Relaxed crystal structures

CsKAs3 (Fmmm), relaxed in r2SCAN:
{"group": "Fmmm", "cell": {"a": 8.78, "b": 10.091, "c": 16.419}, "sites": [["Cs", "8f", 0.25, 0.25, 0.25], ["K", "8h", 0, 0.2466, 0], ["As", "8i", 0, 0, 0.3563], ["As", "16n", 0.2377, 0, 0.4273]]}

K3As (P63/mmc), relaxed in r2SCAN:
{"group": "P6_3/mmc", "cell": {"a": 5.79, "c": 10.246}, "sites": [["As", "2c", "1/3", "2/3", 0.25], ["K", "2b", 0, 0, 0.25], ["K", "4f", "1/3", "2/3", 0.5811]]}

KNa2As (Fm-3m), relaxed in r2SCAN:
{"group": "Fm-3m", "cell": {"a": 7.333}, "sites": [["As", "4a", 0, 0, 0], ["K", "4b", 0.5, 0.5, 0.5], ["Na", "8c", 0.25, 0.25, 0.25]]}

KLi2As (Fm-3m), relaxed in PBE:
{"group": "Fm-3m", "cell": {"a": 6.848}, "sites": [["As", "4a", 0, 0, 0], ["K", "4b", 0.5, 0.5, 0.5], ["Li", "8c", 0.25, 0.25, 0.25]]}

KNa5As2 (R-3m), relaxed in r2SCAN:
{"group": "R-3m", "cell": {"a": 5.091, "c": 25.047}, "sites": [["K", "3a", 0, 0, 0], ["Na", "3b", 0, 0, 0.5], ["As", "6c", 0, 0, 0.2487], ["Na", "6c", 0, 0, 0.1278], ["Na", "6c", 0, 0, 0.3787]]}

KBeAs (P63/mmc), relaxed in PBE:
{"group": "P6_3/mmc", "cell": {"a": 3.894, "c": 10.531}, "sites": [["K", "2a", 0, 0, 0], ["Be", "2d", "1/3", "2/3", 0.75], ["As", "2c", "1/3", "2/3", 0.25]]}

KMg4As3 (R-3m), relaxed in PBE:
{"group": "R-3m", "cell": {"a": 4.439, "c": 36.169}, "sites": [["K", "3a", 0, 0, 0], ["As", "3b", 0, 0, 0.5], ["As", "6c", 0, 0, 0.2687], ["Mg", "6c", 0, 0, 0.4134], ["Mg", "6c", 0, 0, 0.1976]]}

KLi2As (Pmmn), relaxed in PBE:
{"group": "Pmmn", "origin": 2, "cell": {"a": 4.465, "b": 6.683, "c": 6.37}, "sites": [["As", "2a", 0.25, 0.25, 0.1623], ["K", "2b", 0.25, 0.75, 0.4036], ["Li", "4e", 0.25, 0.5546, 0.9057]]}

KMgAs (F-43m), relaxed in r2SCAN:
{"group": "F-43m", "cell": {"a": 6.773}, "sites": [["As", "4a", 0, 0, 0], ["K", "4b", 0.5, 0.5, 0.5], ["Mg", "4c", 0.25, 0.25, 0.25]]}
